Relaxed structures: F-43m AlP(111)B on Pmn21 Ag3PSe4(010)

8 cells of AlP(111)B on 2 of Ag3PSe4(010), with [10-1] along [100]; the film is strained by +3.2% and +1.9% in the plane and −1.1% along its normal. The learned potential PET-MAD placed the film on the substrate, for up to three pairs of terminations. DFT then relaxed up to 6 Å on each side of the interface, with the rest of the substrate held and the rest of the film rigid, and the same atoms of each slab alone.

The interface (48 Ag, 56 Al, 72 P and 64 Se atoms), relaxed in r2SCAN+rVV10:
240
Lattice="0 7.9721 0 -13.6347 0 0 0 0 64" pbc="T T F"
Se -9.807 1.784 7.045
Se -2.989 1.784 7.045
Se -9.803 6.195 7.043
Se -2.985 6.195 7.043
Se -12.723 7.962 8.034
Se -5.905 7.962 8.034
P -10.497 0.003 8.188
P -3.679 0.003 8.188
Ag -7.552 2.116 8.189
Ag -0.735 2.116 8.189
Ag -7.555 5.837 8.176
Ag -0.737 5.837 8.176
Ag -9.965 3.989 8.548
Ag -3.147 3.989 8.548
Se -12.836 3.983 9.077
Se -6.019 3.983 9.077
Se -9.579 0.003 10.247
Se -2.762 0.003 10.247
Ag -6.838 0 10.518
Ag -0.02 0 10.518
Se -9.247 3.985 11.081
P -7.016 3.987 11.058
Se -2.43 3.985 11.081
P -0.199 3.987 11.058
Ag -10.624 1.806 11.812
Ag -3.807 1.806 11.812
Ag -10.624 6.166 11.812
Ag -3.807 6.166 11.812
Se -13.167 2.17 12.14
Se -6.349 2.17 12.14
Se -13.167 5.802 12.14
Se -6.349 5.802 12.14
Se -9.758 1.816 14.348
Se -2.941 1.816 14.348
Se -9.758 6.157 14.348
Se -2.941 6.157 14.348
Ag -7.216 2.18 14.676
Ag -0.399 2.18 14.676
Ag -7.216 5.792 14.676
Ag -0.399 5.792 14.676
Se -12.659 0 15.425
Se -5.842 0 15.425
P -10.439 0 15.468
P -3.622 0 15.468
Ag -10.229 3.986 15.793
Ag -3.412 3.986 15.793
Se -12.914 3.986 16.168
Se -6.097 3.986 16.168
Se -9.505 0 17.486
Se -2.688 0 17.486
Ag -6.821 0 17.86
Ag -0.003 0 17.86
Se -9.251 3.986 18.229
P -7.031 3.986 18.186
Se -2.433 3.986 18.229
P -0.213 3.986 18.186
Ag -10.624 1.806 18.978
Ag -3.807 1.806 18.978
Ag -10.624 6.166 18.978
Ag -3.807 6.166 18.978
Se -13.167 2.17 19.305
Se -6.349 2.17 19.305
Se -13.167 5.802 19.305
Se -6.349 5.802 19.305
Se -9.758 1.816 21.514
Se -2.941 1.816 21.514
Se -9.758 6.157 21.514
Se -2.941 6.157 21.514
Ag -7.216 2.18 21.842
Ag -0.399 2.18 21.842
Ag -7.216 5.792 21.842
Ag -0.399 5.792 21.842
Se -12.659 0 22.59
P -10.439 0 22.634
Se -5.842 0 22.59
P -3.622 0 22.634
Ag -10.229 3.986 22.959
Ag -3.412 3.986 22.959
Se -12.914 3.986 23.334
Se -6.097 3.986 23.334
Se -9.505 0 24.652
Se -2.688 0 24.652
Ag -6.821 0 25.026
Ag -0.003 0 25.026
Se -9.251 3.986 25.395
P -7.031 3.986 25.352
Se -2.433 3.986 25.395
P -0.213 3.986 25.352
Ag -10.624 1.806 26.144
Ag -3.807 1.806 26.144
Ag -10.624 6.166 26.144
Ag -3.807 6.166 26.144
Se -13.167 2.17 26.471
Se -6.349 2.17 26.471
Se -13.167 5.802 26.471
Se -6.349 5.802 26.471
Se -9.758 1.816 28.68
Se -2.941 1.816 28.68
Se -9.758 6.157 28.68
Se -2.941 6.157 28.68
Ag -7.216 2.18 29.008
Ag -0.399 2.18 29.008
Ag -7.216 5.792 29.008
Ag -0.399 5.792 29.008
P -10.386 7.971 29.839
P -3.577 7.962 29.835
Ag -10.074 3.975 30.064
Se -5.781 7.915 30.123
Se -12.586 0.02 30.164
Ag -3.337 4.001 30.237
Se -12.752 4.034 30.288
Se -6.081 3.995 30.574
Se -2.176 7.801 31.578
Se -9.256 7.704 31.761
Ag -7.144 1.389 31.964
P -13.459 3.655 32.338
Se -2 3.706 32.504
Se -9.255 4.018 32.483
P -7.133 4.798 32.474
Ag -12.643 1.396 32.689
Ag -9.743 1.576 33.513
Ag -2.672 6.178 33.546
Ag -2.839 1.237 33.562
Ag -10.72 6.127 33.553
Se -6.004 3.146 33.699
Se -13.242 7.12 33.753
Se -6.56 7.501 35.702
Se -13.393 3.497 35.815
P -3.171 5.524 35.831
P -10.023 1.516 35.898
P -3.175 1.508 35.904
P -6.543 3.463 35.936
P -10.017 5.534 35.863
P -13.352 7.442 36.014
Al -7.783 1.486 36.64
Al -4.216 3.524 36.631
Al -7.781 5.517 36.563
Al -0.936 1.484 36.659
Al -11.037 3.537 36.661
Al -0.961 5.489 36.697
Al -11.032 7.483 36.711
Al -4.233 7.486 36.659
P -7.679 1.495 39.01
P -0.86 1.484 39.027
P -11.103 3.502 39.031
P -4.273 3.501 39.012
P -7.673 5.468 38.959
P -4.296 7.479 39.027
P -0.874 5.478 39.053
P -11.098 7.49 39.072
Al -12.216 1.509 39.781
Al -5.401 1.507 39.767
Al -8.82 3.492 39.76
Al -2.001 3.48 39.775
Al -12.219 5.49 39.779
Al -5.407 5.482 39.767
Al -8.808 7.465 39.764
Al -2.012 7.474 39.775
P -12.22 1.498 42.145
P -5.403 1.498 42.145
P -8.812 3.491 42.145
P -1.994 3.491 42.145
P -12.22 5.485 42.145
P -5.403 5.485 42.145
P -8.812 7.478 42.145
P -1.994 7.478 42.145
Al -9.94 1.499 42.893
Al -3.123 1.499 42.893
Al -13.349 3.492 42.893
Al -6.532 3.492 42.893
Al -9.94 5.485 42.893
Al -3.123 5.485 42.893
Al -13.349 7.478 42.893
Al -6.532 7.478 42.893
P -9.948 1.498 45.264
P -3.13 1.498 45.264
P -13.356 3.491 45.264
P -6.539 3.491 45.264
P -9.948 5.485 45.264
P -3.13 5.485 45.264
P -13.356 7.478 45.264
P -6.539 7.478 45.264
Al -7.668 1.499 46.013
Al -0.85 1.499 46.013
Al -11.076 3.492 46.013
Al -4.259 3.492 46.013
Al -7.668 5.485 46.013
Al -0.85 5.485 46.013
Al -11.076 7.478 46.013
Al -4.259 7.478 46.013
P -7.675 1.498 48.383
P -0.858 1.498 48.383
P -11.084 3.491 48.383
P -4.267 3.491 48.383
P -7.675 5.485 48.383
P -0.858 5.485 48.383
P -11.084 7.478 48.383
P -4.267 7.478 48.383
Al -12.213 1.499 49.132
Al -5.395 1.499 49.132
Al -8.804 3.492 49.132
Al -1.987 3.492 49.132
Al -12.213 5.485 49.132
Al -5.395 5.485 49.132
Al -8.804 7.478 49.132
Al -1.987 7.478 49.132
P -12.22 1.498 51.503
P -5.403 1.498 51.503
P -8.812 3.491 51.503
P -1.994 3.491 51.503
P -12.22 5.485 51.503
P -5.403 5.485 51.503
P -8.812 7.478 51.503
P -1.994 7.478 51.503
Al -6.53 3.487 52.145
Al -13.348 7.473 52.145
Al -9.94 1.5 52.161
Al -13.349 3.491 52.161
Al -3.123 5.486 52.161
Al -6.531 7.477 52.161
Al -3.128 1.498 52.479
Al -9.945 5.484 52.479
P -9.878 1.489 54.501
P -13.305 3.494 54.509
P -6.514 3.487 54.478
P -3.06 5.475 54.501
P -13.331 7.473 54.478
P -6.487 7.48 54.509
Al -7.601 1.485 54.683
Al -0.783 5.471 54.683
P -3.115 1.517 55.065
P -9.932 5.503 55.065
Al -0.615 1.502 55.465
Al -11.188 3.195 55.541
Al -4.4 3.765 55.544
Al -7.433 5.489 55.465
Al -4.371 7.181 55.541
Al -11.217 7.751 55.544
P -12.262 1.484 56.993
P -5.445 5.47 56.993

The strained slab of F-43m AlP(111)B alone (56 Al and 56 P atoms), relaxed in r2SCAN+rVV10:
112
Lattice="0 7.9721 0 -13.6347 0 0 0 0 34.56" pbc="T T F"
P -9.995 1.457 6.675
P -3.178 1.534 6.673
P -6.509 3.489 6.667
P -3.179 5.442 6.674
P -9.996 5.521 6.674
P -13.326 7.474 6.667
Al -1.133 1.032 7.616
Al -7.95 1.96 7.618
Al -10.58 3.489 7.616
Al -4.281 3.487 7.604
Al -7.951 5.018 7.617
Al -1.134 5.946 7.616
Al -11.098 7.475 7.605
Al -3.762 7.475 7.615
P -7.662 1.463 9.914
P -0.845 1.527 9.912
P -11.13 3.488 9.917
P -0.846 5.449 9.912
P -7.662 5.513 9.913
P -4.312 7.473 9.916
P -4.273 3.488 9.969
P -11.091 7.474 9.969
Al -12.208 1.477 10.679
Al -5.389 1.512 10.679
Al -8.811 3.488 10.667
Al -2.011 3.487 10.678
Al -12.208 5.499 10.679
Al -5.39 5.463 10.679
Al -8.828 7.474 10.678
Al -1.993 7.474 10.667
P -12.205 1.494 13.051
P -5.388 1.494 13.051
P -8.797 3.487 13.051
P -1.98 3.487 13.051
P -12.205 5.48 13.051
P -5.388 5.48 13.051
P -8.797 7.473 13.051
P -1.98 7.473 13.051
Al -9.926 1.494 13.799
Al -3.108 1.494 13.799
Al -13.334 3.487 13.799
Al -6.517 3.487 13.799
Al -9.926 5.48 13.799
Al -3.108 5.48 13.799
Al -13.334 7.473 13.799
Al -6.517 7.473 13.799
P -9.933 1.494 16.17
P -3.116 1.494 16.17
P -13.342 3.487 16.17
P -6.524 3.487 16.17
P -9.933 5.48 16.17
P -3.116 5.48 16.17
P -13.342 7.473 16.17
P -6.524 7.473 16.17
Al -7.653 1.494 16.919
Al -0.836 1.494 16.919
Al -11.062 3.487 16.919
Al -4.244 3.487 16.919
Al -7.653 5.48 16.919
Al -0.836 5.48 16.919
Al -11.062 7.473 16.919
Al -4.244 7.473 16.919
P -7.661 1.494 19.29
P -0.843 1.494 19.29
P -11.069 3.487 19.29
P -4.252 3.487 19.29
P -7.661 5.48 19.29
P -0.843 5.48 19.29
P -11.069 7.473 19.29
P -4.252 7.473 19.29
Al -12.198 1.494 20.038
Al -5.381 1.494 20.038
Al -8.789 3.487 20.038
Al -1.972 3.487 20.038
Al -12.198 5.48 20.038
Al -5.381 5.48 20.038
Al -8.789 7.473 20.038
Al -1.972 7.473 20.038
P -12.205 1.494 22.409
P -5.388 1.494 22.409
P -8.797 3.487 22.409
P -1.98 3.487 22.409
P -12.205 5.48 22.409
P -5.388 5.48 22.409
P -8.797 7.473 22.409
P -1.98 7.473 22.409
Al -9.925 1.495 23.067
Al -13.334 3.486 23.067
Al -6.516 3.483 23.051
Al -3.108 5.481 23.067
Al -13.333 7.469 23.051
Al -6.516 7.473 23.067
Al -3.113 1.493 23.385
Al -9.93 5.479 23.385
P -9.863 1.484 25.407
P -13.29 3.489 25.415
P -6.499 3.482 25.384
P -3.046 5.47 25.407
P -13.316 7.468 25.384
P -6.473 7.475 25.415
Al -7.586 1.48 25.589
Al -0.769 5.466 25.589
P -3.1 1.512 25.971
P -9.918 5.498 25.971
Al -0.601 1.498 26.371
Al -11.174 3.19 26.447
Al -4.385 3.76 26.45
Al -7.418 5.484 26.371
Al -4.356 7.176 26.447
Al -11.203 7.746 26.45
P -12.248 1.48 27.899
P -5.43 5.465 27.899

The interface (48 Ag, 56 Al, 72 P and 64 Se atoms), relaxed in r2SCAN+rVV10:
240
Lattice="0 7.9721 0 -13.6347 0 0 0 0 61.44" pbc="T T F"
Se -9.807 1.784 6.64
Se -2.989 1.784 6.64
Se -9.803 6.195 6.639
Se -2.985 6.195 6.639
Se -12.723 7.962 7.629
Se -5.905 7.962 7.629
P -10.497 0.003 7.784
P -3.679 0.003 7.784
Ag -7.552 2.116 7.785
Ag -0.735 2.116 7.785
Ag -7.555 5.837 7.772
Ag -0.737 5.837 7.772
Ag -9.965 3.989 8.144
Ag -3.147 3.989 8.144
Se -12.836 3.983 8.672
Se -6.019 3.983 8.672
Se -9.579 0.003 9.843
Se -2.762 0.003 9.843
Ag -6.838 0 10.114
Ag -0.02 0 10.114
Se -9.247 3.985 10.676
P -7.016 3.987 10.654
Se -2.43 3.985 10.676
P -0.199 3.987 10.654
Ag -10.624 1.806 11.408
Ag -3.807 1.806 11.408
Ag -10.624 6.166 11.408
Ag -3.807 6.166 11.408
Se -13.167 2.17 11.735
Se -6.349 2.17 11.735
Se -13.167 5.802 11.735
Se -6.349 5.802 11.735
Se -9.758 1.816 13.944
Se -2.941 1.816 13.944
Se -9.758 6.157 13.944
Se -2.941 6.157 13.944
Ag -7.216 2.18 14.272
Ag -0.399 2.18 14.272
Ag -7.216 5.792 14.272
Ag -0.399 5.792 14.272
Se -12.659 0 15.02
Se -5.842 0 15.02
P -10.439 0 15.064
P -3.622 0 15.064
Ag -10.229 3.986 15.389
Ag -3.412 3.986 15.389
Se -12.914 3.986 15.764
Se -6.097 3.986 15.764
Se -9.505 0 17.081
Se -2.688 0 17.081
Ag -6.821 0 17.456
Ag -0.003 0 17.456
Se -9.251 3.986 17.825
P -7.031 3.986 17.782
Se -2.433 3.986 17.825
P -0.213 3.986 17.782
Ag -10.624 1.806 18.573
Ag -3.807 1.806 18.573
Ag -10.624 6.166 18.573
Ag -3.807 6.166 18.573
Se -13.167 2.17 18.901
Se -6.349 2.17 18.901
Se -13.167 5.802 18.901
Se -6.349 5.802 18.901
Se -9.758 1.816 21.11
Se -2.941 1.816 21.11
Se -9.758 6.157 21.11
Se -2.941 6.157 21.11
Ag -7.216 2.18 21.438
Ag -0.399 2.18 21.438
Ag -7.216 5.792 21.438
Ag -0.399 5.792 21.438
Se -12.659 0 22.186
P -10.439 0 22.23
Se -5.842 0 22.186
P -3.622 0 22.23
Ag -10.229 3.986 22.555
Ag -3.412 3.986 22.555
Se -12.914 3.986 22.93
Se -6.097 3.986 22.93
Se -9.505 0 24.247
Se -2.688 0 24.247
Ag -6.821 0 24.622
Ag -0.003 0 24.622
P -7.031 3.986 24.948
P -0.213 3.986 24.948
Se -9.251 3.986 24.991
Se -2.433 3.986 24.991
Ag -10.624 1.806 25.739
Ag -3.807 1.806 25.739
Ag -10.624 6.166 25.739
Ag -3.807 6.166 25.739
Se -13.167 2.17 26.067
Se -6.349 2.17 26.067
Se -13.167 5.802 26.067
Se -6.349 5.802 26.067
Se -9.758 1.816 28.276
Se -2.941 1.816 28.276
Se -9.758 6.157 28.276
Se -2.941 6.157 28.276
Ag -7.216 2.18 28.604
Ag -0.399 2.18 28.604
Ag -7.216 5.792 28.604
Ag -0.399 5.792 28.604
Se -12.624 0.024 29.164
Se -5.809 7.948 29.189
P -3.601 0.002 29.438
P -10.418 7.968 29.435
Ag -10.034 3.985 29.706
Ag -3.199 3.992 29.713
Se -5.93 3.941 29.882
Se -12.755 4.032 29.887
Ag -7.088 0.5 31.412
Ag -0.231 7.486 31.4
Se -2.794 0.036 31.535
Se -9.633 7.869 31.536
P -6.787 3.911 31.926
P -13.61 4.044 31.934
Se -2.197 3.913 32.1
Se -9.015 3.995 32.086
Se -12.757 1.99 32.477
Se -5.989 5.978 32.488
Se -6.068 2.213 33.104
Se -12.919 5.752 33.117
Ag -10.029 1.894 33.381
Ag -3.277 5.996 33.368
Ag -3.361 1.912 33.499
Ag -10.218 5.93 33.507
Al -12.63 1.974 34.838
Al -5.82 5.936 34.845
P -10.261 1.946 35.869
P -3.304 1.932 35.95
P -3.444 5.953 35.867
P -13.502 0.066 35.981
P -13.522 3.81 36.044
P -6.704 4.093 36.047
P -10.122 5.965 35.956
P -6.686 7.838 35.994
Al -7.87 1.97 36.502
Al -1.052 5.933 36.494
Al -4.426 0.019 36.805
Al -4.417 3.884 36.784
Al -11.237 4.015 36.788
Al -11.245 7.878 36.803
Al -1.128 1.926 36.909
Al -7.947 5.973 36.914
P -7.846 1.96 38.956
P -1.03 5.936 38.951
P -11.243 3.945 39.145
P -4.424 3.948 39.143
P -1.051 1.942 39.233
P -7.87 5.952 39.237
P -11.25 7.941 39.156
P -4.431 7.924 39.157
Al -12.396 5.94 39.85
Al -12.384 1.956 39.877
Al -5.577 1.953 39.85
Al -8.97 3.925 39.869
Al -2.151 3.969 39.868
Al -5.566 5.936 39.877
Al -2.155 7.897 39.872
Al -8.973 7.97 39.873
P -12.381 1.954 42.241
P -5.564 1.954 42.241
P -8.972 3.947 42.241
P -2.155 3.947 42.241
P -12.381 5.94 42.241
P -5.564 5.94 42.241
P -8.972 7.933 42.241
P -2.155 7.933 42.241
Al -10.101 1.954 42.99
Al -3.284 1.954 42.99
Al -13.51 3.947 42.99
Al -6.692 3.947 42.99
Al -10.101 5.94 42.99
Al -3.284 5.94 42.99
Al -13.51 7.933 42.99
Al -6.692 7.933 42.99
P -10.109 1.954 45.361
P -3.291 1.954 45.361
P -13.517 3.947 45.361
P -6.7 3.947 45.361
P -10.109 5.94 45.361
P -3.291 5.94 45.361
P -13.517 7.933 45.361
P -6.7 7.933 45.361
Al -7.829 1.954 46.109
Al -1.011 1.954 46.109
Al -11.237 3.947 46.109
Al -4.42 3.947 46.109
Al -7.829 5.94 46.109
Al -1.011 5.94 46.109
Al -11.237 7.933 46.109
Al -4.42 7.933 46.109
P -7.836 1.954 48.48
P -1.019 1.954 48.48
P -11.245 3.947 48.48
P -4.428 3.947 48.48
P -7.836 5.94 48.48
P -1.019 5.94 48.48
P -11.245 7.933 48.48
P -4.428 7.933 48.48
Al -12.374 1.954 49.229
Al -5.556 1.954 49.229
Al -8.965 3.947 49.229
Al -2.148 3.947 49.229
Al -12.374 5.94 49.229
Al -5.556 5.94 49.229
Al -8.965 7.933 49.229
Al -2.148 7.933 49.229
P -12.372 1.954 51.6
P -5.546 1.954 51.588
P -2.133 3.941 51.599
P -8.951 3.954 51.599
P -12.364 5.94 51.588
P -5.554 5.939 51.6
P -8.951 7.927 51.599
P -2.133 7.941 51.599
Al -10.08 1.955 52.287
Al -3.263 5.941 52.287
Al -3.261 1.955 52.39
Al -13.491 3.945 52.391
Al -6.673 3.949 52.392
Al -10.079 5.941 52.39
Al -13.491 7.935 52.392
Al -6.674 7.931 52.391
P -10.074 1.956 54.719
P -3.256 5.942 54.719
P -13.564 0.092 54.775
Al -4.464 0.102 54.827
Al -7.635 1.953 54.826
P -3.088 1.953 54.769
P -13.566 3.813 54.774
Al -4.461 3.806 54.828
Al -11.281 4.088 54.827
P -6.747 4.078 54.775
P -9.905 5.939 54.769
Al -0.818 5.939 54.826
Al -11.279 7.793 54.828
P -6.748 7.799 54.774

The strained slab of F-43m AlP(111)B alone (56 Al and 56 P atoms), relaxed in r2SCAN+rVV10:
112
Lattice="0 7.9721 0 -13.6347 0 0 0 0 33.6" pbc="T T F"
Al -12.406 1.95 6.931
Al -5.589 5.935 6.931
P -3.327 1.948 7.662
P -10.145 5.934 7.662
P -13.487 0.067 7.795
P -10.245 1.948 7.806
P -13.488 3.83 7.795
P -6.67 4.053 7.795
P -3.428 5.934 7.806
P -6.671 7.816 7.795
Al -7.85 1.949 8.308
Al -1.033 5.936 8.309
Al -4.373 0.088 8.655
Al -1.204 1.948 8.656
Al -4.373 3.807 8.654
Al -11.191 4.075 8.655
Al -8.021 5.934 8.656
Al -11.191 7.793 8.654
P -7.846 1.946 10.761
P -1.028 5.933 10.762
P -1.037 1.947 10.998
P -11.258 3.941 10.998
P -4.44 3.938 10.998
P -7.854 5.933 10.998
P -11.258 7.925 10.998
P -4.44 7.927 10.998
Al -12.387 1.947 11.695
Al -5.583 1.947 11.679
Al -8.969 3.925 11.679
Al -2.152 3.954 11.679
Al -12.4 5.933 11.68
Al -5.569 5.933 11.695
Al -8.969 7.94 11.679
Al -2.151 7.911 11.679
P -12.374 1.945 14.056
P -5.556 1.945 14.056
P -8.965 3.938 14.056
P -2.147 3.938 14.056
P -12.374 5.931 14.056
P -5.556 5.931 14.056
P -8.965 7.924 14.056
P -2.147 7.924 14.056
Al -10.094 1.945 14.805
Al -3.276 1.945 14.805
Al -13.502 3.938 14.805
Al -6.685 3.938 14.805
Al -10.094 5.931 14.805
Al -3.276 5.931 14.805
Al -13.502 7.924 14.805
Al -6.685 7.924 14.805
P -10.101 1.945 17.176
P -3.284 1.945 17.176
P -13.51 3.938 17.176
P -6.692 3.938 17.176
P -10.101 5.931 17.176
P -3.284 5.931 17.176
P -13.51 7.924 17.176
P -6.692 7.924 17.176
Al -7.821 1.945 17.924
Al -1.004 1.945 17.924
Al -11.23 3.938 17.924
Al -4.412 3.938 17.924
Al -7.821 5.931 17.924
Al -1.004 5.931 17.924
Al -11.23 7.924 17.924
Al -4.412 7.924 17.924
P -7.829 1.945 20.295
P -1.011 1.945 20.295
P -11.237 3.938 20.295
P -4.42 3.938 20.295
P -7.829 5.931 20.295
P -1.011 5.931 20.295
P -11.237 7.924 20.295
P -4.42 7.924 20.295
Al -12.366 1.945 21.044
Al -5.549 1.945 21.044
Al -8.957 3.938 21.044
Al -2.14 3.938 21.044
Al -12.366 5.931 21.044
Al -5.549 5.931 21.044
Al -8.957 7.924 21.044
Al -2.14 7.924 21.044
P -12.364 1.944 23.415
P -5.539 1.944 23.403
P -8.943 3.945 23.414
P -2.126 3.931 23.414
P -12.356 5.93 23.403
P -5.547 5.93 23.415
P -8.943 7.917 23.414
P -2.126 7.931 23.414
Al -10.073 1.946 24.102
Al -3.255 5.932 24.102
Al -3.254 1.945 24.205
Al -13.483 3.936 24.206
Al -6.666 3.939 24.207
Al -10.071 5.931 24.205
Al -13.483 7.925 24.207
Al -6.666 7.922 24.206
P -10.066 1.946 26.534
P -3.249 5.932 26.534
P -13.556 0.083 26.59
Al -4.457 0.092 26.642
Al -7.627 1.944 26.641
P -3.08 1.943 26.584
P -13.558 3.803 26.589
Al -4.454 3.797 26.643
Al -11.274 4.078 26.642
P -6.739 4.069 26.59
P -9.898 5.929 26.584
Al -0.81 5.929 26.641
Al -11.271 7.783 26.643
P -6.741 7.789 26.589
